Relaxed structures: Fm-3m Co(100) on Fmmm Cs2P3(001)

8 cells of Co(100) on 1 of Cs2P3(001), with [010] along [110]; the film is strained by +0.7% and −4.9% in the plane and +2.3% along its normal. The learned potential PET-MAD placed the film on the substrate, for up to three pairs of terminations. DFT then relaxed up to 6 Å on each side of the interface, with the rest of the substrate held and the rest of the film rigid, and the same atoms of each slab alone.

The interface (Co56Cs12P18), relaxed in r2SCAN+rVV10:
86
Lattice="6.8602 0 0 0.3927 6.849 0 0 0 50.4" pbc="T T F"
Cs 0.197 3.427 7.149
P 3.626 3.428 8.533
P 4.896 2.092 9.609
P 2.348 4.761 9.611
Cs 1.565 1.411 10.692
Cs 5.687 5.439 10.691
P 4.916 2.095 11.75
P 2.33 4.751 11.753
P 3.627 3.425 12.843
Cs 3.43 0 14.428
Cs 0.196 3.425 14.428
P 0 0 16.014
P 5.589 1.346 17.099
P 1.664 5.503 17.099
Cs 2.088 1.972 18.171
Cs 5.165 4.877 18.171
P 5.589 1.346 19.243
P 1.664 5.503 19.243
P 0 0 20.328
Cs 3.43 0 21.914
Cs 0.196 3.425 21.914
P 3.627 3.425 23.499
P 4.933 2.099 24.601
P 2.324 4.754 24.601
Cs 1.56 1.416 25.75
Cs 5.696 5.439 25.741
P 4.891 2.082 26.734
P 2.365 4.774 26.735
P 3.632 3.43 27.83
Cs 0.205 3.427 29.318
Co 1.767 1.58 32.539
Co 5.209 1.582 32.537
Co 3.586 3.292 32.519
Co 1.965 5.002 32.543
Co 5.403 5.003 32.543
Co 3.783 6.716 32.523
Co 7.212 6.715 32.53
Co 7.016 3.292 32.58
Co 3.488 1.578 34.276
Co 6.916 1.574 34.289
Co 1.877 3.292 34.288
Co 5.295 3.29 34.288
Co 3.684 5.005 34.278
Co 7.116 5.009 34.291
Co 2.069 6.716 34.28
Co 5.496 6.717 34.279
Co 1.774 1.578 36.076
Co 5.201 1.578 36.077
Co 3.586 3.291 36.078
Co 7.016 3.291 36.076
Co 1.971 5.005 36.077
Co 5.398 5.004 36.076
Co 3.783 6.716 36.074
Co 7.213 6.716 36.078
Co 3.488 1.579 37.881
Co 6.918 1.579 37.881
Co 1.871 3.291 37.881
Co 5.301 3.291 37.881
Co 3.684 5.004 37.881
Co 7.114 5.004 37.881
Co 2.067 6.716 37.881
Co 5.497 6.716 37.881
Co 1.773 1.579 39.672
Co 5.203 1.579 39.672
Co 3.586 3.291 39.672
Co 7.016 3.291 39.672
Co 1.969 5.004 39.672
Co 5.399 5.004 39.672
Co 3.782 6.716 39.672
Co 7.213 6.716 39.672
Co 3.488 1.579 41.464
Co 6.918 1.579 41.464
Co 1.871 3.291 41.464
Co 5.301 3.291 41.464
Co 3.684 5.004 41.464
Co 7.114 5.004 41.464
Co 2.067 6.716 41.464
Co 5.497 6.716 41.464
Co 1.773 1.579 43.255
Co 5.203 1.579 43.255
Co 3.586 3.291 43.255
Co 7.016 3.291 43.255
Co 1.969 5.004 43.255
Co 5.399 5.004 43.255
Co 3.782 6.716 43.255
Co 7.213 6.716 43.255

The strained slab of Fm-3m Co(100) alone (Co56), relaxed in r2SCAN+rVV10:
56
Lattice="6.8602 0 0 0.3927 6.849 0 0 0 24" pbc="T T F"
Co 1.773 1.579 6.656
Co 5.203 1.579 6.656
Co 3.586 3.291 6.656
Co 7.016 3.291 6.656
Co 1.969 5.003 6.656
Co 5.399 5.003 6.656
Co 3.782 6.716 6.656
Co 7.212 6.716 6.656
Co 3.488 1.579 8.403
Co 6.918 1.579 8.403
Co 1.871 3.291 8.403
Co 5.301 3.291 8.403
Co 3.684 5.003 8.403
Co 7.114 5.003 8.403
Co 2.067 6.716 8.403
Co 5.497 6.716 8.403
Co 1.773 1.579 10.196
Co 5.203 1.579 10.196
Co 3.586 3.291 10.196
Co 7.016 3.291 10.196
Co 1.969 5.003 10.196
Co 5.399 5.003 10.196
Co 3.782 6.716 10.196
Co 7.212 6.716 10.196
Co 3.488 1.579 12
Co 6.918 1.579 12
Co 1.871 3.291 12
Co 5.301 3.291 12
Co 3.684 5.003 12
Co 7.114 5.003 12
Co 2.067 6.716 12
Co 5.497 6.716 12
Co 1.773 1.579 13.792
Co 5.203 1.579 13.792
Co 3.586 3.291 13.792
Co 7.016 3.291 13.792
Co 1.969 5.003 13.792
Co 5.399 5.003 13.792
Co 3.782 6.716 13.792
Co 7.212 6.716 13.792
Co 3.488 1.579 15.583
Co 6.918 1.579 15.583
Co 1.871 3.291 15.583
Co 5.301 3.291 15.583
Co 3.684 5.003 15.583
Co 7.114 5.003 15.583
Co 2.067 6.716 15.583
Co 5.497 6.716 15.583
Co 1.773 1.579 17.375
Co 5.203 1.579 17.375
Co 3.586 3.291 17.375
Co 7.016 3.291 17.375
Co 1.969 5.003 17.375
Co 5.399 5.003 17.375
Co 3.782 6.716 17.375
Co 7.212 6.716 17.375
